Relaxed surfaces of CrIn4 (Im-3m)

Miller indices refer to the conventional cell with roughly a = 6.2 Å. A slab's termination, or an adsorbate's site, needn't be the most stable one. Unless it was free, the lattice is the bulk crystal's, which may come from another functional.

A (110) slab (6 Cr and 24 In atoms), relaxed in r2SCAN with the first 10 atoms held:
30
Lattice="6.3209 0 0 0 8.939 0 0 0 25.5138" pbc="T T F"
In 1.58 0 11.64
In 4.741 0 11.64
In 1.58 4.47 11.64
In 4.741 4.47 11.64
Cr 0 0 13.874
In 1.58 2.235 13.874
In 4.741 2.235 13.874
Cr 3.16 4.47 13.874
In 1.58 6.704 13.874
In 4.741 6.704 13.874
In 1.447 0 7.281
In 4.874 0 7.281
In 1.713 4.47 7.281
In 4.607 4.47 7.281
Cr 3.16 0 9.393
Cr 0 4.47 9.393
In 1.58 2.235 9.457
In 4.741 2.235 9.457
In 1.58 6.704 9.457
In 4.741 6.704 9.457
In 1.569 0 16.102
In 4.752 0 16.102
In 1.591 4.47 16.102
In 4.73 4.47 16.102
In 1.58 2.235 18.272
In 4.741 2.235 18.272
In 1.58 6.704 18.272
In 4.741 6.704 18.272
Cr 3.16 0 18.362
Cr 0 4.47 18.362

A (110) slab (6 Cr and 24 In atoms, net moment 3.5 μB), relaxed in r2SCAN:
30
Lattice="6.3209 0 0 0 8.939 0 0 0 27.7485" pbc="T T F"
In 1.42 4.47 7.316
In 4.9 4.47 7.316
Cr 0 0 9.408
Cr 3.16 4.47 9.354
In 1.589 2.232 9.47
In 4.732 2.232 9.47
In 1.589 6.707 9.47
In 4.732 6.707 9.47
In 1.598 0 11.637
In 4.723 0 11.637
In 1.596 4.47 11.635
In 4.725 4.47 11.635
Cr 3.16 0 13.874
In 1.581 2.237 13.874
In 4.74 2.237 13.874
Cr 0 4.47 13.874
In 1.581 6.702 13.874
In 4.74 6.702 13.874
In 1.598 0 16.112
In 4.723 0 16.112
In 1.596 4.47 16.114
In 4.725 4.47 16.114
Cr 0 0 18.341
In 1.589 2.232 18.278
In 4.732 2.232 18.278
In 1.589 6.707 18.278
In 4.732 6.707 18.278
Cr 3.16 4.47 18.395
In 1.42 4.47 20.433
In 4.9 4.47 20.433

A (100) slab (4 Cr and 16 In atoms, net moment 1.7 μB), relaxed in r2SCAN with the first 10 atoms held:
20
Lattice="6.3209 0 0 0 6.3209 0 0 0 25.4015" pbc="T T F"
In 1.58 1.58 10.33
In 4.741 1.58 10.33
In 1.58 4.741 10.33
In 4.741 4.741 10.33
Cr 0 0 11.911
In 1.58 1.58 13.491
In 4.741 1.58 13.491
In 1.58 4.741 13.491
In 4.741 4.741 13.491
Cr 3.16 3.16 15.071
In 1.503 1.503 7.205
In 4.818 1.503 7.205
In 1.503 4.818 7.205
In 4.818 4.818 7.205
Cr 3.16 3.16 8.679
In 1.582 1.582 16.647
In 4.739 1.582 16.647
In 1.582 4.739 16.647
In 4.739 4.739 16.647
Cr 0 0 18.262

A (211) slab (8 Cr and 32 In atoms), relaxed in r2SCAN with the first 20 atoms held:
40
Lattice="8.939 0 0 0 10.948 0 0 0 23.3717" pbc="T T F"
In 2.235 2.737 9.75
In 6.704 2.737 9.75
In 2.235 8.211 9.75
In 6.704 8.211 9.75
In 0 0.912 11.041
In 4.47 0.912 11.041
Cr 0 3.649 11.041
In 0 6.386 11.041
In 4.47 6.386 11.041
Cr 0 9.123 11.041
In 2.235 4.562 12.331
In 6.704 4.562 12.331
In 2.235 10.036 12.331
In 6.704 10.036 12.331
Cr 4.47 0 13.621
In 0 2.737 13.621
In 4.47 2.737 13.621
Cr 4.47 5.474 13.621
In 0 8.211 13.621
In 4.47 8.211 13.621
In 2.117 0.584 7.601
In 6.825 0.584 7.589
In 2.116 6.058 7.588
In 6.823 6.059 7.601
Cr 4.472 1.725 8.414
In 0.002 4.382 8.392
Cr 4.468 7.199 8.414
In -0.001 9.855 8.392
In 4.473 4.441 8.57
In 4.467 9.915 8.57
In 2.263 0.891 14.921
In 6.676 6.365 14.921
In 6.722 1.261 15.04
In 2.217 6.734 15.04
In 2.595 3.843 15.644
In 6.345 9.317 15.644
Cr 0.217 2.191 16.301
Cr 8.722 7.665 16.301
In 8.779 4.894 16.416
In 0.16 10.368 16.415

A (321) slab (14 Cr and 56 In atoms, net moment 0.8 μB), relaxed in r2SCAN:
70
Lattice="10.948 0 0 3.6493 13.6546 0 0 0 26.1652" pbc="T T F"
In 5.686 11.69 6.919
In 3.617 0.592 7.292
In 2.37 3.288 7.671
Cr 5.117 2.985 7.946
Cr 10.592 3.176 8.004
In 7.891 2.834 8.103
In 0.779 0.575 8.703
In 9.104 5.7 8.835
In 3.583 5.854 8.807
In 6.217 0.483 8.862
In 3.697 8.936 9.368
In 7.903 11.749 9.373
In 9.06 8.89 9.47
In 6.274 4.924 9.625
In 13.403 11.863 9.589
Cr 5.158 11.643 9.685
Cr 10.643 11.594 9.655
In 11.83 4.817 9.865
In 9.999 2.246 10.525
In 4.394 2.44 10.518
In 11.851 9.247 10.462
In 6.336 9.374 10.757
Cr 7.551 6.864 11.208
Cr 2.076 6.864 11.298
In 6.301 13.619 11.334
In 11.668 13.586 11.433
In 4.806 6.816 11.637
In 10.283 6.819 11.633
In 8.318 4.349 12.051
In 9.732 11.198 12.205
In 2.839 4.41 12.281
In 4.226 11.374 12.27
In 2.692 8.862 13.032
In 0.925 1.919 13.101
Cr 3.649 1.951 13.083
In 6.374 1.982 13.064
Cr 9.123 1.951 13.083
In 8.256 8.694 13.134
In 6.722 6.182 13.896
In 8.109 13.146 13.885
In 12.164 6.358 13.96
In 13.578 13.207 14.114
In 6.142 10.74 14.528
In 11.613 10.737 14.532
In 10.228 3.97 14.733
In 4.647 3.937 14.831
Cr 8.872 10.692 14.868
Cr 3.397 10.692 14.957
In 4.612 8.182 15.408
In 2.904 1.462 15.647
In 8.248 1.656 15.641
In 10.045 8.309 15.703
In 10.066 12.739 16.3
Cr 5.79 5.913 16.48
Cr 11.253 5.962 16.51
In 4.674 12.632 16.54
In 8.494 5.693 16.576
In 12.836 8.666 16.695
In 3.045 5.807 16.792
In 7.251 8.62 16.798
In 1.082 3.419 17.303
In 12.792 11.856 17.33
In 7.365 11.702 17.359
In 6.519 3.326 17.462
In 10.356 1.068 18.063
Cr 7.655 0.725 18.161
Cr 2.181 0.916 18.219
In 4.929 0.613 18.495
In 3.681 3.309 18.873
In 5.262 5.865 19.246
